Relaxed point defects in LaAs2P3 (P21/m)

Each is one defect in a periodic cell, named by the atoms that it adds and removes. Nearby atoms may have rearranged, and its site needn't be the most stable one. Unless it was free, the lattice is the bulk crystal's, which may come from another functional.

One La vacancy (As16La7P24, charge -3), relaxed in r2SCAN:
47
Lattice="-9.9338 0 -0.0532 1.7422 9.8537 -5.5016 1.7422 -9.8537 -5.5016" pbc="T T T"
As -0.774 -0.561 -8.972
As -5.662 -0.488 -8.898
La -1.672 2.461 -8.89
La -3.026 -2.442 -7.684
As 1.001 0.614 -7.652
As -3.964 -5.447 -7.592
As 1.008 -5.432 -7.593
La 2.013 -2.41 -7.598
As -3.863 0.514 -7.552
As 1 4.318 -7.648
As -3.861 4.415 -7.551
P -6.662 2.464 -6.073
P -6.741 -7.389 -5.961
P -1.667 -7.389 -5.936
P -1.72 2.465 -5.896
P -5.16 -8.895 -5.672
P -5.161 -5.884 -5.667
P -0.142 0.899 -5.672
P -5.102 0.963 -5.667
P -5.101 3.964 -5.666
P -0.144 4.032 -5.67
P -0.107 -8.95 -5.608
P -0.108 -5.828 -5.608
P -6.322 -4.001 -5.359
P -1.361 -4.011 -5.441
P -6.29 -0.895 -5.434
P -1.36 -0.934 -5.416
P -6.287 5.823 -5.436
P -1.361 5.865 -5.416
P -6.322 8.932 -5.356
P -1.36 8.94 -5.444
P -4.72 -2.45 -5.164
P -4.72 7.379 -5.163
P 0.218 -2.474 -5.108
P 0.218 7.402 -5.108
As -2.522 -4.364 -3.468
As -7.474 -0.526 -3.495
As -2.52 -0.547 -3.469
La -8.399 2.465 -3.475
As -7.472 5.454 -3.497
As -2.523 5.468 -3.47
As -7.402 -4.437 -3.398
La -3.493 2.461 -3.403
La -4.769 -2.479 -2.181
La 0.268 -2.512 -2.096
As -5.705 0.524 -2.093
As -0.735 0.508 -2.092

One As vacancy (As15La8P24, charge -1), loosely relaxed in r2SCAN:
47
Lattice="-9.9338 0 -0.0532 1.7422 9.8537 -5.5016 1.7422 -9.8537 -5.5016" pbc="T T T"
As -5.745 -0.495 -8.985
As -0.789 -0.445 -8.924
La -6.619 2.513 -8.877
La -1.899 2.585 -8.941
As -4.341 4.454 -7.854
As -3.957 -5.525 -7.67
La -2.978 -2.496 -7.678
As 1.046 -5.448 -7.588
As -3.938 0.515 -7.596
As 1.078 0.479 -7.562
As 1.083 4.401 -7.615
La 2.118 -2.504 -7.543
P -6.687 -7.377 -5.95
P -1.652 2.454 -5.951
P -1.708 -7.363 -5.896
P -6.636 2.448 -5.91
P -5.124 -8.93 -5.674
P -5.161 -5.774 -5.712
P -5.046 4.005 -5.706
P -0.073 3.998 -5.659
P -0.153 -8.924 -5.593
P -0.112 -5.835 -5.634
P -5.076 0.904 -5.631
P -0.087 0.922 -5.624
P -6.304 5.826 -5.462
P -6.37 -3.996 -5.376
P -1.331 -4.001 -5.403
P -6.248 -0.964 -5.41
P -1.316 -0.921 -5.388
P -1.324 5.826 -5.417
P -6.332 8.935 -5.439
P -1.388 8.944 -5.367
P -4.708 -2.522 -5.175
P -4.762 7.4 -5.162
P 0.247 -2.469 -5.109
P 0.196 7.406 -5.053
As -2.494 5.427 -3.487
As -7.438 5.474 -3.482
As -2.469 -4.376 -3.435
As -7.404 -0.701 -3.432
As -2.486 -0.558 -3.427
La -8.372 2.434 -3.407
La -3.455 2.47 -3.427
La -4.746 -2.544 -2.18
La 0.123 -2.406 -2.117
As -5.688 0.503 -2.107
As -0.743 0.581 -2.055

One As vacancy (As15La8P24, charge -3), loosely relaxed in r2SCAN:
47
Lattice="-9.9338 0 -0.0532 1.7422 9.8537 -5.5016 1.7422 -9.8537 -5.5016" pbc="T T T"
As -5.747 -0.506 -8.972
La -1.942 2.593 -8.97
As -0.793 -0.451 -8.907
La -6.63 2.511 -8.912
As -4.399 4.478 -7.893
As -3.974 -5.55 -7.744
As 1.057 -5.472 -7.57
La -2.963 -2.501 -7.638
As -3.931 0.514 -7.602
As 1.08 0.485 -7.567
As 1.11 4.391 -7.582
La 2.107 -2.513 -7.535
P -1.646 2.45 -5.964
P -6.648 -7.368 -5.948
P -1.71 -7.343 -5.887
P -6.637 2.443 -5.927
P -5.1 -8.925 -5.684
P -5.12 -5.767 -5.748
P -5.026 3.968 -5.731
P -0.156 -8.881 -5.592
P -0.088 -5.875 -5.609
P -5.049 0.95 -5.634
P -0.046 0.98 -5.619
P -0.039 3.927 -5.626
P -6.32 5.858 -5.488
P -6.352 -3.97 -5.395
P -1.359 -3.969 -5.381
P -6.254 -0.983 -5.408
P -1.323 -0.963 -5.389
P -1.344 5.868 -5.4
P -6.361 8.893 -5.439
P -1.441 8.882 -5.374
P -4.69 -2.505 -5.15
P 0.243 -2.49 -5.097
P -4.77 7.403 -5.136
P 0.183 7.418 -5.051
La -3.457 2.461 -3.451
As -2.472 5.445 -3.451
As -7.462 5.489 -3.513
As -2.445 -4.364 -3.384
As -7.406 -0.742 -3.424
As -2.48 -0.589 -3.421
La -8.368 2.431 -3.436
La -4.735 -2.544 -2.143
La 0.097 -2.381 -2.108
As -5.693 0.515 -2.131
As -0.772 0.629 -2.065

One As vacancy (As15La8P24, charge -5), loosely relaxed in r2SCAN:
47
Lattice="-9.9338 0 -0.0532 1.7422 9.8537 -5.5016 1.7422 -9.8537 -5.5016" pbc="T T T"
As -5.762 -0.507 -8.994
La -1.974 2.582 -8.986
As -0.85 -0.368 -8.932
La -6.693 2.446 -8.905
As -4.476 4.462 -7.882
As -3.9 -5.433 -7.695
La -2.814 -2.463 -7.696
As -3.894 0.503 -7.624
As 1.066 4.383 -7.606
As 1.183 -5.372 -7.533
As 1.196 0.382 -7.522
La 2.302 -2.517 -7.429
P -1.623 2.39 -5.961
P -6.639 -7.306 -5.929
P -1.7 -7.342 -5.928
P -6.695 2.47 -5.929
P -5.109 -8.903 -5.682
P -5.036 -5.751 -5.712
P -5.055 1.028 -5.683
P -5.068 3.974 -5.694
P -0.192 -8.94 -5.572
P -0.024 -5.887 -5.62
P 0.015 0.925 -5.607
P -0.084 3.955 -5.632
P -6.376 5.884 -5.489
P -6.421 8.89 -5.468
P -1.306 -4.043 -5.416
P -6.21 -0.921 -5.412
P -1.44 5.804 -5.442
P -1.518 8.895 -5.385
P -1.228 -0.965 -5.34
P -6.159 -3.887 -5.163
P -4.557 -2.366 -5.243
P -4.805 7.412 -5.156
P 0.292 -2.56 -5.043
P 0.075 7.384 -4.98
As -2.5 -4.391 -3.462
La -3.576 2.425 -3.489
As -2.544 5.322 -3.498
As -7.49 5.44 -3.521
As -7.417 -0.807 -3.437
As -2.477 -0.596 -3.413
La -8.401 2.445 -3.404
La -4.892 -2.616 -2.318
As -5.761 0.577 -2.164
La 0.038 -2.362 -2.05
As -0.774 0.659 -2.047

One P vacancy (As16La8P23, charge +1), loosely relaxed in r2SCAN:
47
Lattice="-9.9338 0 -0.0532 1.7422 9.8537 -5.5016 1.7422 -9.8537 -5.5016" pbc="T T T"
As -5.784 -0.575 -8.988
La -6.67 2.403 -8.871
La -1.669 2.432 -8.899
As -0.719 -0.58 -8.834
As -4.033 4.49 -7.889
La 1.883 -2.4 -7.659
As -4.029 0.556 -7.652
As -4.075 -5.459 -7.577
La -3.048 -2.506 -7.601
As 1.038 4.362 -7.593
As 1.1 -5.438 -7.48
As 1.025 0.562 -7.494
P -6.674 -7.448 -5.873
P -1.705 -7.357 -5.946
P -6.732 2.43 -5.936
P -1.722 2.483 -5.9
P -5.225 4.055 -5.876
P -5.152 0.874 -5.67
P -5.114 -8.992 -5.632
P -0.144 -8.895 -5.565
P -5.123 -5.92 -5.559
P -0.127 -5.836 -5.572
P -0.17 0.942 -5.56
P -0.106 3.986 -5.611
P -1.363 -4.005 -5.375
P -6.337 -1.026 -5.407
P -6.403 5.876 -5.444
P -6.339 8.885 -5.435
P -1.385 -0.902 -5.348
P -1.337 5.818 -5.343
P -1.35 8.964 -5.322
P 0.197 -2.442 -5.118
P -4.782 7.355 -5.101
P 0.212 7.402 -5.105
P -4.748 -2.509 -5.001
As -6.459 -4.16 -4.672
La -3.598 2.489 -3.49
As -7.559 5.465 -3.47
As -2.481 -4.366 -3.39
As -7.454 -0.758 -3.401
As -2.48 -0.478 -3.354
As -2.444 5.419 -3.362
La -8.397 2.421 -3.341
La 0.08 -2.392 -2.15
As -5.75 0.521 -2.132
La -4.645 -2.41 -2.04
As -0.697 0.571 -1.982

One P vacancy (As16La8P23, charge -1), loosely relaxed in r2SCAN:
47
Lattice="-9.9338 0 -0.0532 1.7422 9.8537 -5.5016 1.7422 -9.8537 -5.5016" pbc="T T T"
La -1.731 2.461 -8.981
As -5.651 -0.569 -8.937
As -0.743 -0.491 -8.942
La -6.421 2.462 -8.522
As -4.019 -5.477 -7.683
La -2.946 -2.46 -7.656
La 2.007 -2.482 -7.587
As 1.062 -5.451 -7.533
As -3.921 0.534 -7.531
As 1.063 0.517 -7.541
As -3.923 4.395 -7.536
As 1.066 4.412 -7.539
P -1.663 -7.39 -6.043
P -1.689 2.466 -5.973
P -6.729 -7.391 -5.869
P -5.412 0.956 -5.825
P -5.411 3.967 -5.83
P -5.128 -8.923 -5.691
P -5.128 -5.86 -5.697
P -0.108 -8.912 -5.59
P -0.108 -5.868 -5.59
P -0.119 0.923 -5.62
P -0.118 4.005 -5.619
P -6.292 -1 -5.461
P -6.292 5.922 -5.463
P -6.286 -4.013 -5.425
P -1.346 -4.039 -5.408
P -1.345 -0.915 -5.375
P -1.343 5.843 -5.372
P -6.286 8.939 -5.417
P -1.346 8.967 -5.408
P -4.695 -2.51 -5.141
P 0.208 -2.485 -5.086
P -4.696 7.433 -5.141
P 0.209 7.412 -5.086
La -3.69 2.463 -3.637
As -7.517 5.491 -3.553
As -7.512 -0.567 -3.55
As -7.396 -4.359 -3.443
As -2.485 -4.437 -3.439
As -2.488 -0.47 -3.431
La -8.362 2.463 -3.372
As -2.487 5.396 -3.428
La -4.689 -2.468 -2.151
As -5.761 0.549 -2.174
La 0.266 -2.443 -2.083
As -0.684 0.528 -2.034

One P vacancy (As16La8P23, charge -3), relaxed in r2SCAN:
47
Lattice="-9.9338 0 -0.0532 1.7422 9.8537 -5.5016 1.7422 -9.8537 -5.5016" pbc="T T T"
As -5.66 -0.573 -8.982
La -1.743 2.457 -8.987
As -0.729 -0.525 -8.924
La -6.499 2.46 -8.636
As -4.014 -5.452 -7.704
La 1.991 -2.483 -7.586
La -2.896 -2.445 -7.58
As -3.935 0.528 -7.564
As 1.062 0.559 -7.55
As 1.088 -5.48 -7.512
As -3.966 4.36 -7.524
As 1.073 4.371 -7.537
P -1.669 -7.395 -6.054
P -1.661 2.46 -5.961
P -6.691 -7.393 -5.905
P -5.428 0.976 -5.875
P -5.476 3.952 -5.833
P -5.072 -8.89 -5.715
P -5.084 -5.884 -5.706
P -0.065 -8.822 -5.58
P -0.073 -5.961 -5.571
P -0.09 0.951 -5.606
P -0.091 3.973 -5.604
P -6.328 -1.004 -5.482
P -6.332 5.952 -5.453
P -6.278 8.924 -5.451
P -6.285 -3.985 -5.43
P -1.364 -4.001 -5.384
P -1.373 -0.964 -5.351
P -1.352 8.926 -5.393
P -1.369 5.891 -5.342
P -4.717 -2.47 -5.099
P 0.201 -2.483 -5.087
P -4.711 7.414 -5.101
P 0.209 7.408 -5.088
La -3.713 2.467 -3.67
As -7.538 -0.546 -3.571
As -7.402 -4.347 -3.453
As -7.547 5.497 -3.544
As -2.476 -4.411 -3.409
As -2.479 -0.467 -3.392
La -8.359 2.476 -3.447
As -2.471 5.394 -3.381
As -5.736 0.503 -2.206
La -4.641 -2.507 -2.076
La 0.257 -2.441 -2.083
As -0.655 0.552 -2.028

One interstitial La atom (As16La9P24, charge +3), loosely relaxed in r2SCAN:
49
Lattice="-9.9338 0 -0.0532 1.7422 9.8537 -5.5016 1.7422 -9.8537 -5.5016" pbc="T T T"
La -1.727 0.189 -10.237
As -5.687 -0.485 -9.015
La -6.624 2.477 -8.88
La -1.535 3.087 -8.494
As -0.199 -1.445 -8.433
As -3.836 0.594 -7.776
As 0.672 0.806 -7.807
As 0.874 -5.438 -7.716
La -3.085 -2.562 -7.741
La 2.362 -2.512 -7.571
As -4.078 4.38 -7.568
As 1.087 4.392 -7.59
As -3.86 -5.55 -7.435
P -6.873 -6.999 -5.998
P -6.623 2.5 -5.917
P -1.732 -7.468 -5.766
P -4.977 1.02 -5.756
P -0.152 -5.851 -5.674
P -1.699 2.433 -5.705
P -6.176 -0.821 -5.561
P -0.134 0.887 -5.623
P -0.116 3.964 -5.635
P -6.589 8.986 -5.599
P -0.077 -8.997 -5.464
P -5.059 -5.813 -5.493
P -1.305 -3.977 -5.499
P -5.083 4.049 -5.543
P -1.326 5.8 -5.543
P -1.342 -0.945 -5.407
P -6.344 5.854 -5.371
P -6.197 -3.936 -5.311
P -4.873 7.531 -5.286
P 0.292 -2.461 -5.241
P -4.637 -2.364 -5.196
P 0.419 7.131 -5.157
P -1.062 8.684 -5.193
As -7.409 -0.603 -3.653
As -2.606 5.471 -3.679
As -7.486 -4.313 -3.442
As -2.26 -4.036 -3.39
As -2.537 -0.542 -3.441
La -8.467 2.399 -3.45
As -7.333 5.368 -3.354
La -3.408 2.484 -3.267
La -4.842 -2.534 -2.278
La 0.145 -2.367 -2.295
As -5.838 0.622 -2.261
As -0.853 0.61 -2.042
P -7.427 1.069 -0.647

One interstitial La atom (As16La9P24, charge +2, atomic moments summing to 0.5 μB), loosely relaxed in r2SCAN:
49
Lattice="-9.9338 0 -0.0532 1.7422 9.8537 -5.5016 1.7422 -9.8537 -5.5016" pbc="T T T"
La -1.673 0.079 -10.088
As -5.717 -0.426 -8.988
La -6.754 2.49 -9.002
La -1.564 3.06 -8.55
As -0.297 -1.695 -8.331
As 0.617 0.644 -7.865
As 0.873 -5.421 -7.743
La -3.132 -2.568 -7.66
As -3.82 0.584 -7.749
As 1.06 4.375 -7.61
La 2.345 -2.463 -7.532
As -4.004 4.483 -7.521
As -3.869 -5.543 -7.441
P -6.881 -7.049 -6.06
P -5.593 -8.774 -6.032
P -6.596 2.476 -5.999
P -1.698 -7.481 -5.811
P -1.714 2.454 -5.75
P 0.007 -8.965 -5.661
P -0.163 -5.827 -5.711
P -0.142 0.9 -5.688
P -4.959 1.001 -5.745
P -0.129 3.982 -5.656
P -5.082 4.039 -5.562
P -6.599 9.029 -5.566
P -5.103 -5.811 -5.528
P -1.287 -3.94 -5.484
P -1.337 -0.943 -5.452
P -6.164 -0.832 -5.493
P -1.299 5.847 -5.508
P -6.367 5.838 -5.359
P -6.25 -3.944 -5.293
P -4.921 7.53 -5.257
P 0.314 -2.431 -5.171
P -1.036 8.805 -5.247
P -4.663 -2.413 -5.105
P 0.411 7.203 -5.097
As -2.633 5.453 -3.686
As -7.447 -0.563 -3.633
As -2.478 -0.525 -3.472
La -8.448 2.424 -3.53
As -7.494 -4.361 -3.416
As -2.276 -4.049 -3.396
La -3.431 2.463 -3.303
As -7.367 5.383 -3.345
La -4.72 -2.452 -2.167
La 0.184 -2.411 -2.22
As -5.839 0.609 -2.207
As -0.743 0.65 -2.216

One interstitial As atom (As17La8P24, charge +1), loosely relaxed in r2SCAN:
49
Lattice="-9.9338 0 -0.0532 1.7422 9.8537 -5.5016 1.7422 -9.8537 -5.5016" pbc="T T T"
As -0.753 -0.566 -8.998
La -6.722 2.439 -9.035
As -5.696 -0.51 -8.859
La -1.701 2.389 -8.859
As 1.028 -5.508 -7.728
La -2.995 -2.469 -7.662
As 1.022 0.581 -7.731
As 0.969 4.454 -7.716
La 1.977 -2.463 -7.569
As -3.901 -5.464 -7.531
As -3.896 0.53 -7.527
As -3.899 4.341 -7.547
P -6.68 -7.408 -6.016
P -6.68 2.475 -6.016
P -1.674 -7.375 -5.892
P -1.676 2.453 -5.893
P -0.146 -8.986 -5.739
P -0.044 -5.862 -5.732
P -0.05 0.935 -5.735
P -0.142 4.057 -5.735
P -5.083 -8.892 -5.616
P -5.109 -5.884 -5.628
P -1.171 -3.984 -5.596
P -1.174 -0.945 -5.598
P -5.105 0.953 -5.626
P -5.085 3.962 -5.618
P -6.309 -4.044 -5.417
P -6.306 -0.885 -5.415
P -1.34 5.897 -5.437
P -1.344 8.883 -5.438
P -6.301 5.779 -5.294
P -6.298 8.998 -5.291
P -4.762 -2.467 -5.156
P -4.775 7.385 -5.095
P 0.303 -2.463 -4.977
P 0.269 7.392 -5.03
As -2.552 -4.481 -3.812
As -2.56 -0.456 -3.815
La -8.463 2.48 -3.533
As -2.49 5.49 -3.494
As -7.405 -4.465 -3.446
As -7.4 -0.467 -3.444
La -3.441 2.536 -3.356
As -7.444 5.431 -3.362
As -2.151 -2.468 -2.558
As -0.785 0.472 -2.223
La -5.034 -2.466 -2.143
La -9.258 -2.463 -1.976
As -5.639 0.582 -2.042

One interstitial As atom (As17La8P24, charge +3), loosely relaxed in r2SCAN:
49
Lattice="-9.9338 0 -0.0532 1.7422 9.8537 -5.5016 1.7422 -9.8537 -5.5016" pbc="T T T"
As -5.79 -0.519 -9.02
La -6.682 2.416 -8.983
As -0.738 -0.569 -8.914
La -1.791 2.34 -8.936
As 1.084 -5.532 -7.7
La 1.971 -2.459 -7.716
As 1.075 0.603 -7.702
As -3.981 4.3 -7.699
As -4.001 -5.38 -7.608
As -3.991 0.449 -7.6
As 1.083 4.45 -7.472
La -2.82 -2.465 -7.392
P -6.681 -7.434 -5.973
P -1.702 2.406 -5.951
P -6.677 2.503 -5.973
P -1.701 -7.323 -5.944
P -5.075 -8.936 -5.681
P -5.119 -5.875 -5.667
P 0.025 -5.924 -5.721
P -5.111 0.945 -5.663
P 0.016 1 -5.723
P -5.072 4.006 -5.682
P -0.243 -8.96 -5.631
P -0.238 4.034 -5.626
P -1.043 -4.041 -5.492
P -1.049 -0.886 -5.495
P -1.502 5.848 -5.472
P -1.507 8.935 -5.476
P -6.347 -4.055 -5.378
P -6.339 -0.874 -5.374
P -6.238 5.871 -5.355
P -6.239 8.907 -5.348
P -4.789 -2.47 -5.164
P 0.059 7.393 -5.225
P 0.425 -2.461 -5.003
P -4.712 7.387 -4.72
As -2.28 -4.657 -3.666
As -2.297 -0.29 -3.669
As -7.544 -4.443 -3.47
As -7.541 -0.485 -3.471
La -8.417 2.509 -3.482
As -7.539 5.446 -3.529
La -3.522 2.587 -3.429
As -2.468 5.502 -3.403
As -3.279 -2.479 -3.303
As -5.726 0.629 -2.196
La 0.314 -2.459 -1.992
As -0.677 0.487 -1.987
La -5.721 -2.463 -1.867

One interstitial As atom (As17La8P24, charge -1), loosely relaxed in r2SCAN:
49
Lattice="-9.9338 0 -0.0532 1.7422 9.8537 -5.5016 1.7422 -9.8537 -5.5016" pbc="T T T"
As -5.771 -0.565 -8.998
As -0.78 -0.48 -8.851
La -6.577 2.53 -8.889
La -1.813 2.466 -8.936
As -3.882 -5.555 -7.781
As -4.029 0.586 -7.67
As 0.95 -5.589 -7.575
La -3.067 -2.435 -7.625
As -4.057 4.391 -7.596
As 1.048 4.351 -7.563
La 1.964 -2.58 -7.548
As 1.069 0.482 -7.518
P -6.595 -7.403 -5.923
P -1.791 -7.44 -5.95
P -6.683 2.422 -5.9
P -1.688 2.485 -5.936
P -4.936 -5.917 -5.764
P -6.008 -4.022 -5.847
P -5.077 -9.027 -5.719
P -5.127 0.866 -5.668
P -0.148 -8.886 -5.573
P -0.246 -5.883 -5.623
P -0.147 0.922 -5.599
P -5.098 3.957 -5.579
P -0.092 3.986 -5.598
P -6.309 -1.003 -5.459
P -1.397 -3.997 -5.434
P -1.466 -0.845 -5.428
P -6.318 5.784 -5.424
P -6.303 8.853 -5.423
P -1.289 5.824 -5.274
P -1.356 8.994 -5.273
P 0.125 -2.417 -5.137
P -4.724 7.311 -5.082
P -4.701 -2.482 -5
P 0.22 7.444 -5.026
As -7.888 -4.404 -4.618
As -7.615 -0.552 -3.617
As -2.474 -4.462 -3.451
As -7.452 5.417 -3.487
As -2.479 -0.491 -3.404
La -8.43 2.437 -3.414
La -3.469 2.439 -3.432
As -2.512 5.454 -3.382
As -7.046 -3.327 -2.674
As -5.758 0.39 -2.207
La 0.071 -2.482 -2.104
La -4.361 -2.519 -1.964
As -0.698 0.521 -1.988

One interstitial As atom (As17La8P24, charge -3), loosely relaxed in r2SCAN:
49
Lattice="-9.9338 0 -0.0532 1.7422 9.8537 -5.5016 1.7422 -9.8537 -5.5016" pbc="T T T"
As -0.78 -0.546 -9.009
La -6.73 2.524 -8.918
La -1.636 2.482 -8.901
As -5.678 -0.494 -8.836
As 1.057 -5.508 -7.697
La -3.062 -2.505 -7.729
As 0.998 0.581 -7.694
As -3.976 -5.594 -7.603
As -3.937 4.289 -7.622
La 1.946 -2.423 -7.528
As -3.858 0.557 -7.525
As 1.196 4.445 -7.479
P -6.651 2.46 -5.958
P -6.732 -7.391 -5.95
P -1.644 -7.407 -5.927
P -1.606 2.487 -5.89
P -0.091 -8.986 -5.697
P -0.055 -5.865 -5.704
P -1.239 -3.979 -5.746
P -0.067 0.909 -5.67
P -5.067 -8.772 -5.615
P -5.122 -5.912 -5.635
P -1.283 -0.978 -5.563
P -5.036 1.005 -5.591
P -5.034 3.895 -5.637
P 0.005 4.003 -5.568
P -6.375 -0.897 -5.466
P -6.299 -3.881 -5.449
P -1.289 5.821 -5.42
P -1.342 8.867 -5.446
P -6.245 5.905 -5.274
P -6.304 8.982 -5.288
P -4.742 -2.373 -5.193
P -4.72 7.482 -5.128
P 0.211 -2.496 -5.001
P 0.248 7.374 -5.016
As -2.95 -4.393 -4.259
As -2.577 -0.569 -3.664
As -7.402 -4.384 -3.477
As -7.422 -0.501 -3.451
As -2.479 5.441 -3.497
La -8.358 2.505 -3.411
La -3.431 2.489 -3.425
As -7.398 5.575 -3.337
As -2.16 -2.834 -2.634
La -5.064 -2.482 -2.248
As -0.718 0.443 -2.175
As -5.661 0.598 -2.063
La -9.31 -2.497 -1.944

One interstitial P atom (As16La8P25, charge +1), loosely relaxed in r2SCAN:
49
Lattice="-9.9338 0 -0.0532 1.7422 9.8537 -5.5016 1.7422 -9.8537 -5.5016" pbc="T T T"
As -5.749 -0.581 -9.069
La -2.069 2.461 -9.135
La -6.402 2.463 -8.967
As -0.672 -0.485 -8.843
P 0.696 2.463 -8.455
As -3.954 -5.434 -7.749
La 1.981 -2.524 -7.706
As -3.987 0.476 -7.674
As -3.984 4.45 -7.672
As 1.037 -5.485 -7.554
La -2.933 -2.478 -7.591
As 1.087 0.526 -7.288
As 1.081 4.4 -7.288
P -1.765 2.46 -6.072
P -6.622 -7.388 -6.003
P -1.733 -7.393 -6.03
P -6.636 2.464 -5.952
P -5.094 -8.997 -5.811
P -5.091 -5.785 -5.81
P -5.089 0.885 -5.704
P -5.087 4.04 -5.702
P -0.127 -8.885 -5.619
P -0.129 -5.9 -5.619
P -6.309 -3.968 -5.496
P -6.292 -0.952 -5.49
P -0.279 0.951 -5.459
P -0.283 3.971 -5.459
P -6.291 5.877 -5.489
P -6.311 8.892 -5.499
P -1.316 -4.055 -5.332
P -1.397 -0.935 -5.336
P -1.403 5.857 -5.338
P -1.314 8.978 -5.33
P 0.224 -2.456 -5.168
P 0.222 7.374 -5.169
P -4.717 -2.476 -5.108
P -4.718 7.401 -5.108
As -7.49 -4.349 -3.566
As -7.498 -0.54 -3.583
As -7.497 5.463 -3.582
La -3.447 2.461 -3.489
La -8.388 2.462 -3.433
As -2.422 -4.446 -3.346
As -2.474 -0.579 -3.339
As -2.478 5.501 -3.34
La 0.236 -2.407 -2.205
As -5.7 0.508 -2.249
La -4.676 -2.448 -2.09
As -0.703 0.556 -2.051

One interstitial P atom (As16La8P25, charge +3), loosely relaxed in r2SCAN:
49
Lattice="-9.9338 0 -0.0532 1.7422 9.8537 -5.5016 1.7422 -9.8537 -5.5016" pbc="T T T"
As -5.766 -0.521 -8.986
La -6.694 2.418 -8.988
As -0.745 -0.564 -8.933
La -1.771 2.353 -8.917
As 1.071 -5.524 -7.701
La 1.987 -2.463 -7.682
As 1.067 0.594 -7.7
As -3.982 4.286 -7.667
As -3.982 -5.396 -7.577
As -3.975 0.468 -7.572
As 1.032 4.464 -7.523
La -2.836 -2.464 -7.44
P -6.69 -7.428 -5.975
P -6.687 2.499 -5.975
P -1.703 -7.329 -5.934
P -1.705 2.407 -5.938
P -5.085 -8.927 -5.661
P 0.009 -5.916 -5.719
P 0.004 0.99 -5.719
P -5.084 3.998 -5.661
P -0.237 -8.966 -5.648
P -5.115 -5.886 -5.646
P -5.111 0.958 -5.643
P -0.236 4.039 -5.645
P -1.055 -4.025 -5.518
P -1.059 -0.902 -5.518
P -1.488 5.856 -5.477
P -1.489 8.926 -5.48
P -6.322 -4.054 -5.344
P -6.317 -0.875 -5.342
P -6.247 5.863 -5.345
P -6.247 8.916 -5.341
P -4.735 -2.468 -5.155
P 0.079 7.391 -5.196
P 0.42 -2.462 -4.997
P -4.704 7.388 -4.774
As -2.345 -4.584 -3.702
As -2.352 -0.355 -3.702
La -8.432 2.509 -3.487
As -7.513 5.447 -3.492
As -7.527 -4.44 -3.444
P -3.281 -2.473 -3.44
As -7.526 -0.487 -3.446
La -3.507 2.572 -3.411
As -2.483 5.494 -3.426
As -5.727 0.644 -2.166
La 0.322 -2.461 -1.979
As -0.718 0.468 -2.031
La -5.611 -2.461 -1.922

One interstitial P atom (As16La8P25, charge -1), loosely relaxed in r2SCAN:
49
Lattice="-9.9338 0 -0.0532 1.7422 9.8537 -5.5016 1.7422 -9.8537 -5.5016" pbc="T T T"
La -2.064 2.426 -9.098
As -5.786 -0.54 -9.044
As -0.662 -0.519 -9.043
La -6.699 2.438 -8.979
P 0.502 1.417 -8.475
As -3.948 -5.405 -7.705
La -2.945 -2.44 -7.671
La 1.871 -2.404 -7.701
As 1.03 -5.475 -7.598
As -4.008 0.491 -7.645
As -3.958 4.459 -7.635
As 1.131 4.43 -7.502
As 1.443 0.542 -6.618
P -1.702 2.441 -6.057
P -1.775 -7.448 -6.023
P -6.72 -7.301 -6.006
P -6.6 2.558 -5.96
P -5.201 -8.917 -5.808
P -5.124 -5.77 -5.781
P -0.171 -8.969 -5.7
P -0.204 -5.9 -5.685
P -5.084 0.966 -5.669
P -0.126 3.957 -5.641
P -4.991 4.106 -5.626
P -1.354 8.892 -5.562
P -6.321 -3.941 -5.484
P -6.231 -0.922 -5.476
P -6.296 5.883 -5.471
P -6.387 8.948 -5.504
P -1.406 -4.061 -5.393
P -1.458 -0.956 -5.356
P -1.332 5.814 -5.435
P 0.154 -2.485 -5.166
P -0.343 0.924 -5.247
P 0.225 7.367 -5.194
P -4.775 7.462 -5.168
P -4.681 -2.477 -5.146
As -7.496 -4.413 -3.557
As -7.452 -0.619 -3.544
La -8.389 2.41 -3.471
La -3.39 2.503 -3.468
As -7.501 5.472 -3.54
As -2.478 -4.5 -3.41
As -2.551 -0.605 -3.353
As -2.444 5.538 -3.437
La -4.748 -2.459 -2.183
La 0.22 -2.464 -2.176
As -5.741 0.571 -2.219
As -0.752 0.533 -2.118

One interstitial P atom (As16La8P25, charge -3), relaxed in r2SCAN:
49
Lattice="-9.9338 0 -0.0532 1.7422 9.8537 -5.5016 1.7422 -9.8537 -5.5016" pbc="T T T"
As -0.755 -0.504 -9.146
La -2.116 2.432 -9.119
As -5.801 -0.559 -9.034
La -6.75 2.419 -8.952
P 0.445 1.389 -8.542
As -3.967 -5.431 -7.712
La 1.913 -2.472 -7.665
As 1.013 -5.519 -7.574
La -2.911 -2.439 -7.636
As -4.017 0.485 -7.645
As -3.982 4.449 -7.637
As 1.129 4.436 -7.491
As 1.483 0.484 -6.764
P -1.789 -7.434 -6.043
P -1.627 2.431 -6.045
P -6.728 -7.31 -5.946
P -6.595 2.557 -5.949
P -5.191 -8.883 -5.81
P -5.133 -5.799 -5.782
P -0.177 -8.926 -5.712
P -0.215 -5.927 -5.658
P -5.068 0.999 -5.662
P -0.083 3.939 -5.601
P -4.978 4.059 -5.613
P -1.379 8.873 -5.613
P -6.363 -3.883 -5.481
P -6.25 -0.972 -5.463
P -6.324 5.914 -5.475
P -6.419 8.887 -5.498
P -1.428 -4.004 -5.373
P -1.386 -0.938 -5.38
P -1.355 5.858 -5.423
P -0.197 0.983 -5.269
P 0.178 -2.493 -5.157
P 0.206 7.399 -5.186
P -4.787 7.455 -5.156
P -4.681 -2.495 -5.148
As -7.525 -4.404 -3.545
As -7.444 -0.64 -3.528
La -3.348 2.499 -3.495
As -7.499 5.501 -3.534
As -2.489 -4.493 -3.384
As -2.517 -0.613 -3.395
La -8.331 2.438 -3.395
As -2.432 5.556 -3.404
La 0.212 -2.457 -2.15
La -4.757 -2.449 -2.183
As -5.756 0.614 -2.238
As -0.754 0.551 -2.133
